Relaxed structures from a DFT study of an adlayer of MeCp on Al/Sc-terminated Al3Sc(111)

They can include metastable forms and reference structures, such as a clean host or a free molecule. Learned potentials proposed many of the starting structures, and made any amorphous part.

A slab (Al84C42H49Sc28), relaxed in rev-vdW-DF2 with the first 56 atoms held:
203
Lattice="15.3199 0 0 -7.66 13.2674 0 0 0 27.5" pbc="T T F"
Sc 0 0 6
Al 7.66 0 6
Al 2.736 0.948 6
Al 10.396 0.948 6
Sc 5.471 1.895 6
Al 13.131 1.895 6
Al 0.547 2.843 6
Al 8.207 2.843 6
Al 3.283 3.791 6
Sc 10.943 3.791 6
Al -1.641 4.738 6
Al 6.019 4.738 6
Sc 1.094 5.686 6
Al 8.754 5.686 6
Al -3.83 6.634 6
Al 3.83 6.634 6
Al -1.094 7.581 6
Sc 6.566 7.581 6
Al 1.641 8.529 6
Al 9.301 8.529 6
Sc -3.283 9.477 6
Al 4.377 9.477 6
Al -0.547 10.424 6
Al 7.113 10.424 6
Al -5.471 11.372 6
Sc 2.189 11.372 6
Al -2.736 12.32 6
Al 4.924 12.32 6
Al 6.019 0.316 8.364
Al 13.678 0.316 8.364
Al 1.094 1.264 8.364
Sc 8.754 1.264 8.364
Al 3.83 2.211 8.364
Al 11.49 2.211 8.364
Sc -1.094 3.159 8.364
Al 6.566 3.159 8.364
Al 1.641 4.107 8.364
Al 9.301 4.107 8.364
Sc 4.377 5.054 8.364
Al 12.037 5.054 8.364
Al -0.547 6.002 8.364
Al 7.113 6.002 8.364
Al 2.189 6.95 8.364
Sc 9.848 6.95 8.364
Al -2.736 7.897 8.364
Al 4.924 7.897 8.364
Sc 0 8.845 8.364
Al 7.66 8.845 8.364
Al -4.924 9.793 8.364
Al 2.736 9.793 8.364
Al -2.189 10.74 8.364
Sc 5.471 10.74 8.364
Al 0.547 11.688 8.364
Al 8.207 11.688 8.364
Sc -4.377 12.636 8.364
Al 3.283 12.636 8.364
Sc 12.081 0.593 10.692
Sc 2.187 2.547 10.692
Al 12.551 3.481 10.733
Sc 7.654 4.41 10.697
Sc -2.198 6.326 10.696
Sc 3.259 8.21 10.668
Al -1.713 9.184 10.715
Sc 8.79 10.103 10.729
Sc -1.063 12.041 10.719
Al -0.551 1.587 10.816
Al 7.09 1.637 10.788
Al 9.895 2.534 10.793
Al -0.016 4.433 10.832
Al 2.724 5.391 10.808
Al 5.47 6.353 10.753
Al 8.159 7.219 10.807
Al 0.536 7.259 10.81
Al 6.019 9.119 10.795
Al 1.099 10.144 10.786
Al 3.795 11.019 10.779
Al -3.803 11.08 10.837
Al -6.039 12.993 10.78
Al 4.381 0.655 10.869
Al 4.931 3.502 10.874
Al 10.374 5.33 10.854
Al -4.396 8.178 10.871
Al 6.585 11.958 10.852
Al 1.692 12.973 10.853
Al 7.684 0.177 13.021
Al 13.033 2.043 13.039
Al 6.049 4.997 13.038
Al -1.173 7.697 12.987
Al 1.605 8.598 12.995
Al -0.65 10.342 13.009
Al -5.455 11.522 13.019
Al 4.832 12.183 13.021
Al 0.494 2.872 13.095
Al 8.447 2.918 13.121
Al 3.257 3.892 13.097
Al -1.81 4.644 13.065
Al 3.906 6.66 13.119
Al 9.127 8.366 13.102
Al 7.084 10.189 13.097
Al 2.738 0.962 13.174
Al 10.489 1.1 13.167
Al 11.45 6.44 13.154
Al 4.379 9.454 13.166
Al -2.715 12.406 13.174
Al 8.73 5.681 13.354
Sc 15.206 -0.001 13.463
Sc 1.006 5.762 13.53
Sc -3.433 9.479 13.517
Sc 2.08 11.434 13.62
Sc 5.519 2.016 13.702
Sc 6.42 7.639 14.49
Sc 10.991 3.819 14.566
C -5.013 8.807 15.249
H -0.451 12.791 15.151
H 12.801 1.15 15.335
H -1.478 6.926 15.295
H 9.373 8.241 15.315
C -4.921 10.237 15.339
H -5.765 10.916 15.302
H 5.238 11.738 15.273
C 0.477 12.24 15.318
C 6.101 12.406 15.281
C 13.71 0.558 15.39
H 7.12 4.203 15.394
C -0.478 6.501 15.389
H -0.28 10.134 15.393
H 4.408 4.3 15.513
H 0.839 8.301 15.543
C 0.556 10.823 15.477
C 6.444 3.366 15.578
C 0.738 7.224 15.567
C 7.42 11.996 15.643
C 5.027 3.427 15.68
H -0.94 4.34 15.714
C -0.201 5.13 15.659
C -3.767 8.275 15.727
C -0.328 1.006 15.806
H 7.716 10.962 15.792
C 1.688 12.796 15.816
H 9.562 0.588 15.89
H 1.913 2.984 15.882
C 1.742 6.298 15.937
H -3.578 7.221 15.909
H 3.784 8.435 15.92
C -3.64 10.553 15.862
H -4.978 13.175 15.95
H -0.052 2.031 16.03
C 6.84 2.052 15.951
C 1.162 5.007 16.022
C -7.152 13.146 16.009
H 7.864 1.71 16.053
C 4.571 2.158 16.107
C 1.82 10.529 16.054
H -3.286 11.551 16.091
H 2.761 6.546 16.212
C -2.958 9.35 16.17
C 5.688 1.318 16.333
H 3.548 1.89 16.337
C 4.773 8.138 16.256
C 2.496 11.748 16.317
H 4.663 5.903 16.381
H 2.158 9.557 16.404
H 13.343 2.878 16.52
H 9.224 6.334 16.5
C 5.233 6.817 16.479
C 5.847 9.014 16.545
H 5.817 10.097 16.513
H 11.114 1.413 16.625
C 12.336 3.271 16.597
C 1.792 3.794 16.619
C 11.155 2.496 16.655
C -5.81 13.159 16.673
C 11.975 4.631 16.765
H -2.654 5.468 16.833
H -1.521 12.479 16.779
C 10.061 3.38 16.851
C 10.573 4.7 16.948
C 6.582 6.884 16.905
H -1.06 8.494 16.852
H 9.019 3.108 16.996
H 2.78 4.027 17.036
C 6.962 8.254 16.987
C -1.814 9.239 17.133
H 4.299 12.729 17.069
C 5.652 0.097 17.203
H 7.175 6.026 17.203
H 1.944 0.778 17.316
C 9.796 5.911 17.341
H -1.315 10.203 17.291
C 3.62 11.898 17.294
H -5.681 12.27 17.308
H 1.17 3.408 17.445
H 4.21 10.978 17.386
H 9.093 8.379 17.496
H 8.219 9.92 17.54
H -3.042 13.107 17.467
H 10.463 6.692 17.728
C 8.128 8.841 17.727
H 6.181 0.316 18.146
H 9.08 5.663 18.14
H -2.221 8.921 18.108
H 3.186 12.099 18.289
H 7.962 8.718 18.811

A slab (Al84C48H56Sc28), relaxed in rev-vdW-DF2 with the first 56 atoms held:
216
Lattice="15.3199 0 0 -7.66 13.2674 0 0 0 27.5" pbc="T T F"
Sc 0 0 6
Al 7.66 0 6
Al 2.736 0.948 6
Al 10.396 0.948 6
Sc 5.471 1.895 6
Al 13.131 1.895 6
Al 0.547 2.843 6
Al 8.207 2.843 6
Al 3.283 3.791 6
Sc 10.943 3.791 6
Al -1.641 4.738 6
Al 6.019 4.738 6
Sc 1.094 5.686 6
Al 8.754 5.686 6
Al -3.83 6.634 6
Al 3.83 6.634 6
Al -1.094 7.581 6
Sc 6.566 7.581 6
Al 1.641 8.529 6
Al 9.301 8.529 6
Sc -3.283 9.477 6
Al 4.377 9.477 6
Al -0.547 10.424 6
Al 7.113 10.424 6
Al -5.471 11.372 6
Sc 2.189 11.372 6
Al -2.736 12.32 6
Al 4.924 12.32 6
Al 6.019 0.316 8.364
Al 13.678 0.316 8.364
Al 1.094 1.264 8.364
Sc 8.754 1.264 8.364
Al 3.83 2.211 8.364
Al 11.49 2.211 8.364
Sc -1.094 3.159 8.364
Al 6.566 3.159 8.364
Al 1.641 4.107 8.364
Al 9.301 4.107 8.364
Sc 4.377 5.054 8.364
Al 12.037 5.054 8.364
Al -0.547 6.002 8.364
Al 7.113 6.002 8.364
Al 2.189 6.95 8.364
Sc 9.848 6.95 8.364
Al -2.736 7.897 8.364
Al 4.924 7.897 8.364
Sc 0 8.845 8.364
Al 7.66 8.845 8.364
Al -4.924 9.793 8.364
Al 2.736 9.793 8.364
Al -2.189 10.74 8.364
Sc 5.471 10.74 8.364
Al 0.547 11.688 8.364
Al 8.207 11.688 8.364
Sc -4.377 12.636 8.364
Al 3.283 12.636 8.364
Sc 12.067 0.627 10.73
Sc 2.205 2.516 10.721
Sc 7.636 4.426 10.732
Sc -2.219 6.306 10.675
Al 8.208 7.265 10.745
Sc 3.286 8.246 10.716
Al -4.352 8.263 10.75
Al 6.038 9.174 10.75
Al -6.016 12.979 10.713
Al 4.416 0.661 10.759
Al -0.542 1.631 10.805
Al 7.104 1.598 10.763
Al 9.877 2.557 10.767
Al 4.899 3.524 10.832
Al 12.599 3.484 10.827
Al 0.042 4.44 10.793
Al 2.699 5.425 10.778
Al 10.385 5.381 10.827
Al 5.446 6.363 10.756
Al 0.512 7.245 10.79
Al -1.641 9.135 10.816
Al 1.103 10.092 10.769
Sc 8.764 10.118 10.757
Al -3.8 11.085 10.841
Sc -1.044 11.994 10.758
Al 6.592 12.015 10.758
Al 1.655 12.982 10.793
Al 3.878 11.063 10.87
Al 10.389 1.105 13.014
Al -3.835 6.781 13.024
Al 1.529 8.39 13.033
Al -5.487 11.477 13.026
Al 2.748 0.877 13.051
Al 13.185 1.961 13.143
Al 8.278 2.782 13.052
Al 3.153 3.952 13.074
Al -1.447 4.79 13.06
Al 5.996 4.856 13.07
Al 8.727 5.754 13.094
Al 9.306 8.44 13.071
Al -0.516 10.282 13.059
Al 7.036 10.481 13.115
Al -2.715 12.455 13.063
Al 7.707 0.051 13.201
Al 0.572 2.983 13.219
Al 3.791 6.634 13.179
Al -1.087 7.553 13.185
Al 4.396 9.445 13.153
Al 4.987 12.345 13.242
Sc 0.036 0.056 13.274
Sc 6.581 7.613 13.267
Sc 2.173 11.43 13.267
Sc 5.443 2.02 13.416
Sc 10.984 3.946 13.512
Sc -3.311 9.606 13.572
Sc 1.119 5.752 14.361
H 2.352 9.994 14.92
C 4.306 3.347 15.133
C 3.408 10.312 15.083
C 3.824 11.751 15.112
H 3.033 12.533 15.119
H -0.549 12.807 15.093
H 14.293 0.411 15.232
C 5.721 3.657 15.212
H 3.533 4.119 15.223
H 5.801 8.561 15.239
H -5.982 10.611 15.242
C -4.928 10.332 15.296
H -4.004 12.361 15.316
C 0.52 12.524 15.281
H 6.133 4.667 15.357
C 11.425 5.571 15.37
H -3.568 6.612 15.357
C -3.866 11.284 15.396
C 4.127 2.019 15.624
C 12.283 4.454 15.615
C 10.077 5.13 15.565
C -0.051 0.177 15.692
H -1.953 4.475 15.678
H 9.203 5.778 15.658
C 6.475 7.822 15.694
H 9.047 1.274 15.807
H 3.165 1.538 15.805
C 6.358 2.508 15.767
C -4.433 9.089 15.804
H 0.099 10.35 15.815
C 10.129 3.758 15.912
C -2.732 10.615 15.911
C 11.485 3.335 15.962
H 10.278 8.21 15.998
H 0.786 8.283 16.045
H 8.269 9.104 16.024
C 8.881 0.245 16.111
C 5.379 1.533 16.082
H 0.697 2.247 16.128
H 7.395 2.458 16.079
H -1.233 6.486 16.114
C 0.577 11.291 16.088
H 7.388 11.258 16.15
H 11.436 1.186 16.183
H 9.271 3.163 16.21
C 7.741 8.183 16.242
C -3.1 9.282 16.231
C 4.04 9.688 16.186
H -1.79 11.08 16.182
C 4.714 11.844 16.24
C 0.742 1.179 16.339
H 13.067 1.909 16.284
H 5.055 6.186 16.279
C -0.191 6.282 16.318
C 0.869 7.225 16.28
C 7.898 12.201 16.339
C 6.03 6.66 16.396
C 12.005 2.056 16.532
H 3.901 8.649 16.471
C 2.065 6.533 16.608
H 5.206 12.756 16.568
C 0.353 5.02 16.663
H 3.055 6.963 16.721
H -0.205 4.103 16.843
C 1.747 5.181 16.89
C 4.851 10.61 16.878
H -1.181 13.149 17.011
C 5.538 0.439 17.092
H -1.287 8.497 17.132
H -2.969 13.012 17.087
C 8.084 7.228 17.21
H -2.691 7.392 17.221
C -2.377 8.444 17.233
C 1.527 0.542 17.309
C 7.027 6.279 17.31
C 1.254 11.528 17.265
C -6.441 12.421 17.319
C 1.667 12.911 17.261
H 2.453 3.18 17.358
H 3.69 4.453 17.514
H 11.927 2.077 17.634
C 2.623 4.225 17.64
H 8.996 7.216 17.81
H 6.409 9.539 17.904
H 9.924 0.114 18.044
H 2.242 1.023 17.98
H 7.791 4.37 18.011
H 5.551 0.917 18.088
H 1.136 9.551 18.128
C 5.649 10.313 18.105
H 8.967 10.424 18.136
H -4.776 11.236 18.054
H 6.033 4.567 18.175
C 6.993 5.101 18.236
H -2.625 8.833 18.237
C -5.852 11.398 18.242
C 1.507 10.556 18.374
H 6.159 11.213 18.474
H 2.582 10.473 18.599
H 2.396 4.311 18.716
H 5 9.923 18.905
H 7.138 5.408 19.285
H 1.009 10.881 19.303
H -5.947 11.711 19.295

A slab (Al84C48H56Sc28), relaxed in rev-vdW-DF2 with the first 56 atoms held:
216
Lattice="15.3199 0 0 -7.66 13.2674 0 0 0 27.5" pbc="T T F"
Sc 0 0 6
Al 7.66 0 6
Al 2.736 0.948 6
Al 10.396 0.948 6
Sc 5.471 1.895 6
Al 13.131 1.895 6
Al 0.547 2.843 6
Al 8.207 2.843 6
Al 3.283 3.791 6
Sc 10.943 3.791 6
Al -1.641 4.738 6
Al 6.019 4.738 6
Sc 1.094 5.686 6
Al 8.754 5.686 6
Al -3.83 6.634 6
Al 3.83 6.634 6
Al -1.094 7.581 6
Sc 6.566 7.581 6
Al 1.641 8.529 6
Al 9.301 8.529 6
Sc -3.283 9.477 6
Al 4.377 9.477 6
Al -0.547 10.424 6
Al 7.113 10.424 6
Al -5.471 11.372 6
Sc 2.189 11.372 6
Al -2.736 12.32 6
Al 4.924 12.32 6
Al 6.019 0.316 8.364
Al 13.678 0.316 8.364
Al 1.094 1.264 8.364
Sc 8.754 1.264 8.364
Al 3.83 2.211 8.364
Al 11.49 2.211 8.364
Sc -1.094 3.159 8.364
Al 6.566 3.159 8.364
Al 1.641 4.107 8.364
Al 9.301 4.107 8.364
Sc 4.377 5.054 8.364
Al 12.037 5.054 8.364
Al -0.547 6.002 8.364
Al 7.113 6.002 8.364
Al 2.189 6.95 8.364
Sc 9.848 6.95 8.364
Al -2.736 7.897 8.364
Al 4.924 7.897 8.364
Sc 0 8.845 8.364
Al 7.66 8.845 8.364
Al -4.924 9.793 8.364
Al 2.736 9.793 8.364
Al -2.189 10.74 8.364
Sc 5.471 10.74 8.364
Al 0.547 11.688 8.364
Al 8.207 11.688 8.364
Sc -4.377 12.636 8.364
Al 3.283 12.636 8.364
Sc 12.025 0.655 10.648
Sc 2.235 2.517 10.7
Sc 7.693 4.457 10.741
Sc -2.144 6.277 10.722
Al -1.7 9.163 10.733
Sc 8.729 10.098 10.693
Sc -1.094 12.001 10.728
Al 4.366 0.591 10.848
Al -0.528 1.543 10.812
Al 7.088 1.598 10.761
Al 9.84 2.519 10.834
Al 12.552 3.44 10.775
Al 4.952 3.475 10.795
Al 0.051 4.39 10.813
Al 2.739 5.404 10.767
Al 10.441 5.391 10.836
Al 5.477 6.335 10.816
Al 0.552 7.239 10.772
Al 8.225 7.299 10.767
Al -4.357 8.238 10.761
Sc 3.305 8.263 10.771
Al 6.037 9.192 10.809
Al 1.085 10.125 10.806
Al -3.854 11.011 10.773
Al 6.567 12.044 10.818
Al -6.065 12.911 10.758
Al 1.66 12.952 10.79
Al 3.867 11.084 10.903
Al 7.656 0.124 12.981
Al 2.57 0.785 13.039
Al 3.295 3.912 13.013
Al -1.63 4.558 12.984
Al 1.514 8.477 12.983
Al 10.386 0.908 13.104
Al 0.559 2.65 13.107
Al 8.17 2.774 13.117
Al 6.002 4.73 13.097
Al 8.828 5.824 13.059
Al 3.837 6.608 13.105
Al -3.767 6.838 13.061
Al -1.201 7.758 13.078
Al 9.4 8.543 13.108
Al -2.841 12.103 13.058
Al 4.992 12.437 13.146
Al 13.204 1.841 13.167
Al -0.614 10.397 13.199
Al 7.074 10.574 13.157
Al -5.552 11.393 13.168
Sc 6.616 7.595 13.375
Al 4.438 9.585 13.393
Sc 2.089 11.337 13.37
Sc 5.351 1.871 13.469
Sc 10.909 3.822 13.511
Sc 0.997 5.666 13.468
Sc -3.384 9.506 14.367
Sc 0.004 0.042 14.46
H -0.96 11.329 15.009
H 2.322 10.011 15.134
H 5.562 6.793 15.2
C 0.114 11.055 15.195
H 2.975 0.419 15.278
C 3.857 1.064 15.25
C 3.813 2.493 15.31
H 2.897 3.078 15.269
H -1.42 4.492 15.341
C -0.486 5.04 15.347
C 3.433 9.948 15.264
C 10.024 5.17 15.405
H 9.408 6.071 15.419
C -0.346 6.456 15.415
H -1.17 7.169 15.41
H 0.83 13.188 15.452
C 11.441 5.127 15.572
H -3.221 5.993 15.592
C 5.156 0.656 15.693
H 8.466 3.626 15.729
C 9.522 3.857 15.65
C 0.775 4.466 15.695
C 6.551 6.932 15.675
H 3.446 7.72 15.712
H 6.689 9.178 15.715
C 5.073 2.94 15.794
H 0.942 3.403 15.842
C 0.996 6.741 15.782
H 9.276 9.977 15.827
C 0.821 12.172 15.832
H 10.343 0.846 15.913
C 11.781 3.797 15.934
H 3.859 12.077 15.889
H -2.187 12.902 15.887
C 10.609 3.013 16.012
H 5.328 3.968 16.024
C 1.676 5.515 16.008
H 3.858 5.564 16.026
H 1.401 7.724 16
H -0.249 9.001 16.029
C 5.877 1.811 16.078
C 7.062 8.215 16.065
C 3.695 8.718 16.058
C -5.011 9.836 16.132
C 3.948 11.023 16.131
H 12.862 0.158 16.18
H 8.03 1.691 16.217
H 12.754 3.426 16.244
C 0.222 9.967 16.17
H -4.178 11.911 16.168
C -4.034 10.848 16.317
C 13.916 0.101 16.418
H 6.683 11.174 16.367
H 10.401 7.638 16.492
C -4.408 8.596 16.465
C 7.041 12.189 16.499
C 10.579 1.65 16.628
H 6.904 4.903 16.576
C 7.091 5.973 16.588
C -0.554 1.208 16.674
H -0.86 2.251 16.735
C 3.001 5.387 16.695
C -2.843 10.232 16.771
C -6.955 12.578 16.819
C 7.15 1.812 16.857
C -3.078 8.835 16.9
C 0.745 0.719 16.978
H -6.135 11.902 17.041
H 11.557 1.425 17.074
H 3.126 4.39 17.137
H -1.929 10.742 17.067
C 1.283 11.76 17.066
C 7.91 8.015 17.162
C 4.309 9.043 17.24
C 0.915 10.386 17.284
C 4.461 10.481 17.275
H 9.835 1.606 17.438
H 1.905 2.515 17.419
H 7.264 2.749 17.422
H -2.443 6.823 17.427
H 3.069 6.124 17.506
C 7.936 6.63 17.487
H 2.809 0.993 17.598
H 7.157 0.974 17.569
H -1.179 8.062 17.645
C 1.822 1.461 17.711
C -2.258 7.87 17.704
H 8.433 8.794 17.713
H 1.842 12.369 17.777
H 5.142 7.185 17.975
H 4.92 11.033 18.097
H 9.82 5.85 18.229
C 4.735 8.134 18.351
H 1.14 8.523 18.355
C 1.201 9.607 18.529
C 8.772 5.993 18.553
H 1.578 1.451 18.788
H 8.383 5.001 18.828
H -2.541 7.971 18.766
H 2.205 9.833 18.916
H 3.888 7.903 19.022
H 5.516 8.606 18.963
H 0.477 9.857 19.324
H 8.8 6.61 19.465

A slab (Al84C48H56Sc28), relaxed in rev-vdW-DF2 with the first 56 atoms held:
216
Lattice="15.3199 0 0 -7.66 13.2674 0 0 0 27.5" pbc="T T F"
Sc 0 0 6
Al 7.66 0 6
Al 2.736 0.948 6
Al 10.396 0.948 6
Sc 5.471 1.895 6
Al 13.131 1.895 6
Al 0.547 2.843 6
Al 8.207 2.843 6
Al 3.283 3.791 6
Sc 10.943 3.791 6
Al -1.641 4.738 6
Al 6.019 4.738 6
Sc 1.094 5.686 6
Al 8.754 5.686 6
Al -3.83 6.634 6
Al 3.83 6.634 6
Al -1.094 7.581 6
Sc 6.566 7.581 6
Al 1.641 8.529 6
Al 9.301 8.529 6
Sc -3.283 9.477 6
Al 4.377 9.477 6
Al -0.547 10.424 6
Al 7.113 10.424 6
Al -5.471 11.372 6
Sc 2.189 11.372 6
Al -2.736 12.32 6
Al 4.924 12.32 6
Al 6.019 0.316 8.364
Al 13.678 0.316 8.364
Al 1.094 1.264 8.364
Sc 8.754 1.264 8.364
Al 3.83 2.211 8.364
Al 11.49 2.211 8.364
Sc -1.094 3.159 8.364
Al 6.566 3.159 8.364
Al 1.641 4.107 8.364
Al 9.301 4.107 8.364
Sc 4.377 5.054 8.364
Al 12.037 5.054 8.364
Al -0.547 6.002 8.364
Al 7.113 6.002 8.364
Al 2.189 6.95 8.364
Sc 9.848 6.95 8.364
Al -2.736 7.897 8.364
Al 4.924 7.897 8.364
Sc 0 8.845 8.364
Al 7.66 8.845 8.364
Al -4.924 9.793 8.364
Al 2.736 9.793 8.364
Al -2.189 10.74 8.364
Sc 5.471 10.74 8.364
Al 0.547 11.688 8.364
Al 8.207 11.688 8.364
Sc -4.377 12.636 8.364
Al 3.283 12.636 8.364
Sc 12.066 0.628 10.732
Sc 2.207 2.516 10.723
Sc 7.637 4.426 10.731
Sc -2.217 6.306 10.677
Al 8.207 7.266 10.744
Sc 3.287 8.247 10.715
Al -4.351 8.264 10.748
Al 6.039 9.175 10.749
Al -6.014 12.98 10.714
Al 4.419 0.664 10.761
Al -0.54 1.632 10.801
Al 7.108 1.597 10.769
Al 9.877 2.556 10.769
Al 4.9 3.523 10.835
Al 12.601 3.486 10.824
Al 0.044 4.44 10.792
Al 2.7 5.425 10.779
Al 10.386 5.383 10.826
Al 5.447 6.364 10.756
Al 0.513 7.245 10.793
Al -1.643 9.135 10.81
Al 1.106 10.092 10.764
Sc 8.765 10.12 10.757
Al -3.799 11.088 10.843
Sc -1.042 11.996 10.762
Al 6.593 12.018 10.755
Al 1.656 12.983 10.792
Al 3.882 11.064 10.866
Al 10.39 1.105 13.021
Al -3.832 6.787 13.024
Al 1.531 8.389 13.038
Al -0.514 10.279 13.039
Al -5.487 11.473 13.032
Al 2.752 0.878 13.054
Al 13.192 1.965 13.135
Al 8.28 2.785 13.054
Al 3.154 3.958 13.079
Al -1.438 4.796 13.064
Al 5.995 4.859 13.067
Al 8.727 5.756 13.091
Al 9.308 8.44 13.066
Al 4.399 9.452 13.149
Al 7.036 10.487 13.11
Al -2.711 12.46 13.066
Al 7.724 0.052 13.23
Al 0.578 2.99 13.223
Al 3.79 6.637 13.182
Al -1.082 7.554 13.195
Al 4.991 12.355 13.243
Sc 0.04 0.059 13.265
Sc 6.582 7.616 13.269
Sc 2.183 11.42 13.257
Sc 5.451 2.018 13.425
Sc 10.989 3.95 13.499
Sc -3.309 9.613 13.568
Sc 1.129 5.763 14.393
H 2.358 10.023 14.916
C 3.418 10.333 15.072
C 3.837 11.774 15.105
H 3.042 12.551 15.126
H -0.556 12.794 15.118
H 14.312 0.399 15.223
C 4.341 3.36 15.155
C 5.759 3.644 15.229
H 3.581 4.146 15.229
H 5.769 8.562 15.246
H -5.971 10.685 15.232
C -4.921 10.38 15.271
H -3.951 12.388 15.316
C 0.508 12.493 15.305
H 6.192 4.646 15.358
C 11.391 5.583 15.362
H -3.639 6.635 15.362
C -3.838 11.308 15.393
C 4.14 2.034 15.64
C 12.285 4.492 15.595
C 10.058 5.098 15.557
C -0.034 0.169 15.69
H -1.953 4.548 15.66
H 9.165 5.719 15.659
C 6.465 7.838 15.691
H 0.065 10.289 15.665
H 3.17 1.567 15.816
C 6.378 2.483 15.779
C -4.461 9.123 15.782
C 11.523 3.345 15.934
C 10.154 3.726 15.894
C -2.729 10.611 15.924
H 9.019 1.197 16.02
H 10.227 8.258 15.965
H 8.236 9.157 16.005
C 0.552 11.199 16.011
C 5.383 1.525 16.096
H 13.114 1.907 16.14
H 0.708 2.241 16.126
H 7.416 2.418 16.088
H 0.82 8.304 16.109
C 8.857 0.142 16.222
H 11.47 1.208 16.224
H 9.317 3.096 16.176
H -1.213 6.52 16.151
C 7.731 8.223 16.224
C -3.131 9.285 16.232
C 4.031 9.71 16.187
H -1.782 11.053 16.211
H 7.392 11.255 16.158
C 4.728 11.859 16.238
C 0.755 1.173 16.338
H 5.091 6.165 16.279
C 0.896 7.24 16.322
C 7.907 12.196 16.346
C -0.172 6.306 16.353
C 6.056 6.66 16.387
C 12.085 2.078 16.488
H 3.88 8.673 16.474
C 2.086 6.535 16.64
H 5.232 12.766 16.561
C 0.362 5.035 16.685
H 3.081 6.954 16.754
H -0.204 4.12 16.856
C 1.757 5.183 16.912
C 4.842 10.629 16.884
H -1.205 13.127 17.031
C 5.524 0.432 17.112
H -2.996 13.022 17.114
C 8.108 7.267 17.179
H -2.744 7.375 17.198
C -2.435 8.427 17.237
H -1.343 8.488 17.165
C 1.222 11.353 17.201
C 1.533 0.539 17.316
C 7.074 6.295 17.286
C -6.437 12.418 17.329
C 1.629 12.729 17.34
H 2.452 3.175 17.366
H 3.696 4.439 17.531
H 12.123 2.134 17.591
C 2.628 4.216 17.654
H 9.028 7.27 17.768
H 7.853 4.371 17.93
H 1.426 10.563 17.925
H 2.244 1.021 17.99
H 6.345 9.518 17.952
H 5.549 0.917 18.105
C 5.622 10.333 18.123
H -4.777 11.222 18.057
H 6.109 4.585 18.187
C 7.077 5.109 18.203
H -2.71 8.797 18.241
H 8.958 10.427 18.162
C -5.85 11.397 18.255
C 10.04 0.008 18.51
H 10.041 1.107 18.515
H 6.173 11.22 18.466
H 3.431 12.935 18.511
H 2.401 4.297 18.731
H 4.948 10.004 18.931
H 7.28 5.406 19.244
H -5.931 11.719 19.306
H 1.935 12.931 19.456
